Relaxed surfaces of MnCo5Ge3 (P63/mcm)

Miller indices refer to the conventional cell with roughly a = 7.0 Å, c = 5.0 Å. A slab's termination, or an adsorbate's site, needn't be the most stable one. Unless it was free, the lattice is the bulk crystal's, which may come from another functional.

A (10-10) slab with N added as an adsorbate (Co40Ge24Mn8N, net moment 35.2 μB), relaxed in RPBE with the first 36 atoms held:
73
Lattice="5.1012 7.0644 0 -5.1012 7.0644 0 0 0 24.6269" pbc="T T F"
Ge -3.826 5.631 5.792
Ge 1.275 5.631 5.792
Ge -1.275 8.497 5.792
Ge 3.826 8.497 5.792
Co -1.275 6.048 5.943
Co 3.826 6.048 5.943
Co -3.826 8.081 5.943
Co 1.275 8.081 5.943
Co -2.551 3.532 6.145
Co 0 3.532 6.145
Co 2.551 3.532 6.145
Co 0 10.597 6.145
Mn 0 0 7.914
Mn -2.551 7.064 7.914
Mn 0 7.064 7.914
Mn 2.551 7.064 7.914
Ge 1.275 2.38 7.999
Ge -1.275 4.685 7.999
Ge 1.275 9.444 7.999
Ge -1.275 11.749 7.999
Co -1.275 2.318 8.065
Co 1.275 4.746 8.065
Co -1.275 9.382 8.065
Co 1.275 11.811 8.065
Co -1.275 5.95 10.006
Co 3.826 5.95 10.006
Co -3.826 8.179 10.006
Co 1.275 8.179 10.006
Co -2.551 3.532 10.056
Co 0 3.532 10.056
Co 2.551 3.532 10.056
Ge -3.826 5.822 10.119
Ge 1.275 5.822 10.119
Ge -1.275 8.306 10.119
Ge 3.826 8.306 10.119
Co 0 10.597 10.056
Ge 1.28 2.356 11.99
Ge -1.275 4.706 11.983
Co 2.55 7.049 12.031
Ge 1.27 9.42 11.99
Ge -1.275 11.788 12.001
Co 0 14.114 12.031
Co -2.552 7.081 12.058
Co 0.002 7.081 12.058
Co -1.275 2.376 12.212
Co 1.246 4.699 12.209
Co -1.275 9.443 12.193
Co 1.305 11.763 12.209
Co -1.275 5.795 14.03
Co 3.826 5.832 14.05
Co -3.893 8.302 14.029
Co 1.342 8.302 14.029
Ge 3.826 8.181 14.146
Ge -3.838 5.93 14.188
Ge 1.287 5.93 14.188
Ge -1.275 8.185 14.159
Mn -2.55 10.593 14.202
Mn -0.001 10.593 14.202
Mn 0.006 3.532 14.295
Mn 2.545 10.597 14.295
Co -2.547 7.031 15.943
Co -0.004 7.031 15.943
Co -0.035 0.097 16.117
Co 2.586 7.161 16.117
Co 1.316 4.576 16.228
Co -1.275 9.564 16.196
Co 1.235 11.64 16.228
Ge 1.395 2.131 16.287
Co -1.275 2.373 16.311
Ge 1.156 9.195 16.287
Ge -1.275 11.986 16.292
Ge -1.275 4.924 16.36
N 3.826 7.855 17.165

A (10-10) slab with C added as an adsorbate (CCo40Ge24Mn8, net moment 41.4 μB), relaxed in RPBE with the first 36 atoms held:
73
Lattice="5.1012 7.0644 0 -5.1012 7.0644 0 0 0 24.6269" pbc="T T F"
Ge 1.275 2.091 5.748
Ge -1.275 4.973 5.748
Ge 1.275 9.156 5.748
Ge -1.275 12.038 5.748
Co -1.275 2.507 5.907
Co 1.275 4.557 5.907
Co -1.275 9.571 5.907
Co 1.275 11.622 5.907
Co 0 0 6.158
Co -2.551 7.064 6.158
Co 0 7.064 6.158
Co 2.551 7.064 6.158
Mn -2.551 3.532 7.855
Mn 0 3.532 7.855
Mn 2.551 3.532 7.855
Mn 0 10.597 7.855
Ge -3.826 5.925 7.953
Ge 1.275 5.925 7.953
Ge -1.275 8.204 7.953
Ge 3.826 8.204 7.953
Co -1.275 5.809 8.071
Co 3.826 5.809 8.071
Co -3.826 8.32 8.071
Co 1.275 8.32 8.071
Co 0 0 10.031
Co -1.275 2.367 9.952
Co 1.275 4.697 9.952
Co -2.551 7.064 10.031
Co 0 7.064 10.031
Co 2.551 7.064 10.031
Co -1.275 9.432 9.952
Co 1.275 11.761 9.952
Ge 1.275 2.333 10.119
Ge -1.275 4.732 10.119
Ge 1.275 9.397 10.119
Ge -1.275 11.796 10.119
Co -2.554 3.552 12.016
Co 0.004 3.552 12.015
Ge -3.824 5.862 11.978
Ge 1.274 5.862 11.978
Ge -1.276 8.276 11.978
Ge 3.826 8.262 11.97
Co -2.549 10.58 11.988
Co -0.001 10.58 11.987
Co -1.275 5.941 12.159
Co 3.827 5.928 12.18
Co -3.853 8.202 12.176
Co 1.301 8.202 12.176
Co -1.274 2.288 14.015
Co 1.34 4.742 14.016
Co -1.275 9.383 14.023
Co 1.21 11.806 14.017
Ge -1.275 4.66 14.109
Ge -1.275 11.729 14.137
Ge 1.269 2.389 14.156
Mn -2.558 7.068 14.184
Mn 0.008 7.067 14.184
Mn 2.555 7.058 14.243
Ge 1.282 9.453 14.155
Mn -0.003 14.123 14.243
Co -2.527 3.529 15.933
Co -0.024 3.532 15.932
Co 2.578 3.592 16.089
Co -0.028 10.657 16.089
Co -1.276 6.01 16.174
Co -3.814 8.109 16.207
Co 1.267 8.109 16.206
Ge -3.746 5.652 16.26
Ge 1.196 5.653 16.259
Co 3.828 5.971 16.297
Ge -1.274 8.458 16.255
Ge 3.828 8.496 16.336
C -1.276 11.411 17.108

A (10-10) slab with C added as an adsorbate (CCo40Ge24Mn8, net moment 35.2 μB), relaxed in RPBE with the first 36 atoms held:
73
Lattice="5.1012 7.0644 0 -5.1012 7.0644 0 0 0 24.6269" pbc="T T F"
Ge -3.826 5.631 5.792
Ge 1.275 5.631 5.792
Ge -1.275 8.497 5.792
Ge 3.826 8.497 5.792
Co -1.275 6.048 5.943
Co 3.826 6.048 5.943
Co -3.826 8.081 5.943
Co 1.275 8.081 5.943
Co -2.551 3.532 6.145
Co 0 3.532 6.145
Co 2.551 3.532 6.145
Co 0 10.597 6.145
Mn 0 0 7.914
Mn -2.551 7.064 7.914
Mn 0 7.064 7.914
Mn 2.551 7.064 7.914
Ge 1.275 2.38 7.999
Ge -1.275 4.685 7.999
Ge 1.275 9.444 7.999
Ge -1.275 11.749 7.999
Co -1.275 2.318 8.065
Co 1.275 4.746 8.065
Co -1.275 9.382 8.065
Co 1.275 11.811 8.065
Co -1.275 5.95 10.006
Co 3.826 5.95 10.006
Co -3.826 8.179 10.006
Co 1.275 8.179 10.006
Co -2.551 3.532 10.056
Co 0 3.532 10.056
Co 2.551 3.532 10.056
Ge -3.826 5.822 10.119
Ge 1.275 5.822 10.119
Ge -1.275 8.306 10.119
Ge 3.826 8.306 10.119
Co 0 10.597 10.056
Ge 1.272 2.355 11.991
Ge -1.275 4.718 11.994
Co -2.551 7.045 12.027
Co 0 7.045 12.027
Ge 1.279 9.42 11.991
Ge -1.275 11.76 11.98
Co 0.002 0.019 12.055
Co 2.549 7.083 12.055
Co -1.275 2.377 12.196
Co 1.297 4.699 12.21
Co -1.275 9.425 12.223
Co 1.253 11.763 12.21
Co -1.275 5.82 14.038
Co 3.826 5.798 14.018
Co -3.757 8.299 14.028
Co 1.206 8.299 14.028
Mn 0 3.525 14.209
Ge -3.819 5.928 14.189
Ge 1.269 5.928 14.189
Ge -1.275 8.172 14.169
Ge 3.826 8.186 14.159
Mn 2.551 10.589 14.209
Mn 2.546 3.532 14.282
Mn 0.005 10.597 14.282
Co 2.557 7.041 15.94
Co -0.006 14.105 15.94
Co -2.531 7.143 16.108
Co -0.02 7.143 16.108
Co -1.275 2.503 16.199
Co 1.25 4.568 16.225
Co 1.301 11.632 16.225
Ge 1.172 2.124 16.296
Ge -1.275 4.934 16.297
Ge 1.378 9.188 16.296
Co -1.275 9.503 16.312
Ge -1.275 12.02 16.364
C -1.275 7.89 17.127

A (10-10) slab with CH3 added as an adsorbate (CCo40Ge24H3Mn8, net moment 43.7 μB), relaxed in RPBE with the first 36 atoms held:
76
Lattice="5.1012 7.0644 0 -5.1012 7.0644 0 0 0 24.6269" pbc="T T F"
Ge 1.275 2.091 5.748
Ge -1.275 4.973 5.748
Ge 1.275 9.156 5.748
Ge -1.275 12.038 5.748
Co -1.275 2.507 5.907
Co 1.275 4.557 5.907
Co -1.275 9.571 5.907
Co 1.275 11.622 5.907
Co 0 0 6.158
Co -2.551 7.064 6.158
Co 0 7.064 6.158
Co 2.551 7.064 6.158
Mn -2.551 3.532 7.855
Mn 0 3.532 7.855
Mn 2.551 3.532 7.855
Mn 0 10.597 7.855
Ge -3.826 5.925 7.953
Ge 1.275 5.925 7.953
Ge -1.275 8.204 7.953
Ge 3.826 8.204 7.953
Co -1.275 5.809 8.071
Co 3.826 5.809 8.071
Co -3.826 8.32 8.071
Co 1.275 8.32 8.071
Co 0 0 10.031
Co -1.275 2.367 9.952
Co 1.275 4.697 9.952
Co -2.551 7.064 10.031
Co 0 7.064 10.031
Co 2.551 7.064 10.031
Co -1.275 9.432 9.952
Co 1.275 11.761 9.952
Ge 1.275 2.333 10.119
Ge -1.275 4.732 10.119
Ge 1.275 9.397 10.119
Ge -1.275 11.796 10.119
Co 0.002 3.525 11.986
Co 2.548 3.546 12.003
Ge -3.822 5.882 11.97
Ge 1.274 5.882 11.97
Ge -1.274 8.246 11.964
Ge 3.827 8.258 11.961
Co 0.005 10.611 12.003
Co 2.551 10.589 11.986
Co -1.275 5.909 12.184
Co 3.827 5.926 12.161
Co -3.797 8.225 12.202
Co 1.248 8.225 12.202
Co -1.272 2.312 13.997
Co 1.248 4.728 13.99
Co -1.272 9.338 14.005
Co 1.31 11.793 13.99
Ge -1.272 11.702 14.104
Ge 1.269 2.382 14.201
Ge -1.272 4.668 14.162
Mn -5.093 7.052 14.191
Mn 2.548 7.052 14.191
Ge 1.289 9.447 14.201
Mn -2.542 7.035 14.254
Mn -0.003 7.035 14.253
Co -2.504 10.569 15.944
Co -0.038 10.567 15.945
Co -2.515 3.564 16.031
Co -0.027 3.563 16.031
Co 3.83 5.986 16.149
Ge -3.882 5.616 16.24
Ge 1.337 5.617 16.239
Co -3.832 8.062 16.208
Co 1.288 8.062 16.208
Ge 3.829 8.444 16.233
Co -1.27 5.967 16.275
Ge -1.273 8.444 16.305
C -1.269 4.267 17.673
H -2.158 3.776 18.127
H -0.381 3.776 18.128
H -1.269 5.317 18.097

A (10-10) slab with CH3 added as an adsorbate (CCo40Ge24H3Mn8, net moment 38 μB), relaxed in RPBE with the first 36 atoms held:
76
Lattice="5.1012 7.0644 0 -5.1012 7.0644 0 0 0 24.6269" pbc="T T F"
Ge -3.826 5.631 5.792
Ge 1.275 5.631 5.792
Ge -1.275 8.497 5.792
Ge 3.826 8.497 5.792
Co -1.275 6.048 5.943
Co 3.826 6.048 5.943
Co -3.826 8.081 5.943
Co 1.275 8.081 5.943
Co -2.551 3.532 6.145
Co 0 3.532 6.145
Co 2.551 3.532 6.145
Co 0 10.597 6.145
Mn 0 0 7.914
Mn -2.551 7.064 7.914
Mn 0 7.064 7.914
Mn 2.551 7.064 7.914
Ge 1.275 2.38 7.999
Ge -1.275 4.685 7.999
Ge 1.275 9.444 7.999
Ge -1.275 11.749 7.999
Co -1.275 2.318 8.065
Co 1.275 4.746 8.065
Co -1.275 9.382 8.065
Co 1.275 11.811 8.065
Co -1.275 5.95 10.006
Co 3.826 5.95 10.006
Co -3.826 8.179 10.006
Co 1.275 8.179 10.006
Co -2.551 3.532 10.056
Co 0 3.532 10.056
Co 2.551 3.532 10.056
Ge -3.826 5.822 10.119
Ge 1.275 5.822 10.119
Ge -1.275 8.306 10.119
Ge 3.826 8.306 10.119
Co 0 10.597 10.056
Ge 1.274 2.368 11.987
Ge -1.276 4.689 11.978
Co 2.551 7.048 12.023
Co -2.552 7.077 12.044
Co 0.001 7.077 12.044
Ge 1.278 9.432 11.986
Ge -1.276 11.777 11.99
Co 0 14.113 12.023
Co -1.275 2.349 12.223
Co 1.25 4.711 12.23
Co -1.275 9.438 12.2
Co 1.3 11.776 12.23
Co -1.275 5.788 14.015
Co 3.827 5.843 14.032
Co -3.871 8.291 14.013
Co 1.319 8.291 14.013
Ge -3.848 5.927 14.22
Ge 1.298 5.927 14.22
Ge -1.276 8.176 14.154
Ge 3.825 8.203 14.204
Mn -2.548 10.587 14.219
Mn -0.003 10.586 14.219
Mn 0.001 3.525 14.288
Mn 2.55 10.59 14.288
Co -2.541 7.042 15.947
Co -0.01 7.041 15.946
Co -0.019 0.055 16.076
Co 2.569 7.12 16.075
Co 1.291 4.543 16.229
Co -1.276 9.552 16.186
Co 1.259 11.607 16.229
Ge 1.349 2.114 16.281
Co -1.276 2.445 16.296
Ge -1.275 4.934 16.344
Ge 1.201 9.178 16.281
Ge -1.275 11.991 16.278
C 3.826 7.832 17.722
H -1.275 1.81 18.153
H 2.939 7.334 18.171
H 4.715 7.334 18.169

A (10-10) slab with OH added as an adsorbate (Co20Ge12HMn4O, net moment 18.7 μB), relaxed in RPBE with the first 24 atoms held:
38
Lattice="5.1012 0 0 0 7.0644 0 0 0 24.6269" pbc="T T F"
Ge 3.826 1.433 5.792
Ge 1.275 5.631 5.792
Co 1.275 1.016 5.943
Co 3.826 6.048 5.943
Co 0 3.532 6.145
Co 2.551 3.532 6.145
Mn 0 0 7.914
Mn 2.551 0 7.914
Ge 1.275 2.38 7.999
Ge 3.826 4.685 7.999
Co 3.826 2.318 8.065
Co 1.275 4.746 8.065
Co 1.275 1.115 10.006
Co 3.826 5.95 10.006
Ge 3.826 1.242 10.119
Co 0 3.532 10.056
Co 2.551 3.532 10.056
Ge 1.275 5.822 10.119
Ge 1.275 2.333 12.008
Ge 3.826 4.732 12.008
Co 0 0 12.095
Co 2.551 0 12.095
Co 3.826 2.367 12.175
Co 1.275 4.697 12.175
Ge 3.826 1.133 14.145
Co 1.275 1.204 14.064
Co 3.826 5.839 14.079
Mn 2.556 3.528 14.22
Mn 5.095 3.528 14.22
Ge 1.275 5.9 14.177
Co 0.038 0.008 16.068
Co 2.513 0.008 16.068
Ge 1.275 2.217 16.229
Co 3.826 2.458 16.22
Co 1.275 4.601 16.237
Ge 3.826 4.87 16.306
O 3.826 0.768 17.443
H 3.826 0.574 18.392

A (10-10) slab with OH added as an adsorbate (Co20Ge12HMn4O, net moment 18.6 μB), relaxed in RPBE with the first 24 atoms held:
38
Lattice="5.1012 0 0 0 7.0644 0 0 0 24.6269" pbc="T T F"
Ge 1.275 2.091 5.748
Ge 3.826 4.973 5.748
Co 3.826 2.507 5.907
Co 1.275 4.557 5.907
Co 0 0 6.158
Co 2.551 0 6.158
Mn 0 3.532 7.855
Mn 2.551 3.532 7.855
Ge 3.826 1.14 7.953
Ge 1.275 5.925 7.953
Co 1.275 1.255 8.071
Co 3.826 5.809 8.071
Co 0 0 10.031
Co 2.551 0 10.031
Co 3.826 2.367 9.952
Co 1.275 4.697 9.952
Ge 1.275 2.333 10.119
Ge 3.826 4.732 10.119
Ge 3.826 1.242 12.008
Ge 1.275 5.822 12.008
Co 1.275 1.115 12.121
Co 0 3.532 12.071
Co 2.551 3.532 12.071
Co 3.826 5.95 12.121
Co 3.826 2.336 14.084
Co 1.275 4.688 14.09
Ge 3.826 4.662 14.094
Ge 1.275 2.355 14.161
Mn 0.004 7.036 14.15
Mn 2.546 7.036 14.15
Co 2.555 3.54 16.132
Co 5.097 3.54 16.132
Co 3.826 6.009 16.094
Co 1.275 0.988 16.177
Ge 3.826 1.291 16.205
Ge 1.275 5.666 16.268
O 3.826 3.613 17.685
H 3.826 4.457 18.173

A (10-10) slab with OH added as an adsorbate (Co20Ge12HMn4O, net moment 16.1 μB), relaxed in RPBE with the first 24 atoms held:
38
Lattice="5.1012 0 0 0 7.0644 0 0 0 24.6269" pbc="T T F"
Ge 1.275 2.091 5.748
Ge 3.826 4.973 5.748
Co 3.826 2.507 5.907
Co 1.275 4.557 5.907
Co 0 0 6.158
Co 2.551 0 6.158
Mn 0 3.532 7.855
Mn 2.551 3.532 7.855
Ge 3.826 1.14 7.953
Ge 1.275 5.925 7.953
Co 1.275 1.255 8.071
Co 3.826 5.809 8.071
Co 0 0 10.031
Co 2.551 0 10.031
Co 3.826 2.367 9.952
Co 1.275 4.697 9.952
Ge 1.275 2.333 10.119
Ge 3.826 4.732 10.119
Ge 3.826 1.242 12.008
Ge 1.275 5.822 12.008
Co 1.275 1.115 12.121
Co 0 3.532 12.071
Co 2.551 3.532 12.071
Co 3.826 5.95 12.121
Co 3.826 2.325 14.108
Ge 1.275 2.373 14.11
Co 1.275 4.731 14.082
Ge 3.826 4.686 14.11
Mn 0.001 0.002 14.17
Mn 2.55 0.002 14.17
Co 0.046 3.542 16.078
Co 2.505 3.542 16.078
Co 1.275 1.083 16.172
Ge 1.275 5.772 16.217
Co 3.826 5.92 16.22
Ge 3.826 1.298 16.305
O 3.827 4.296 17.448
H 3.826 4.176 18.409
